Relaxed crystal structures

GaAlO3 (P21/m), relaxed in r2SCAN:
{"group": "P2_1/m", "cell": {"a": 12.069, "b": 2.972, "c": 5.71, "beta": 103.85}, "sites": [["Ga", "2e", 0.1654, 0.25, 0.2099], ["Ga", "2e", 0.9037, 0.25, 0.3143], ["O", "2e", 0.0882, 0.25, 0.8944], ["O", "2e", 0.0788, 0.25, 0.4378], ["O", "2e", 0.7447, 0.25, 0.7353], ["Al", "2e", 0.346, 0.25, 0.8005], ["Al", "2e", 0.5875, 0.25, 0.6825], ["O", "2e", 0.4134, 0.25, 0.112], ["O", "2e", 0.4257, 0.25, 0.5691], ["O", "2e", 0.7361, 0.25, 0.2485]]}
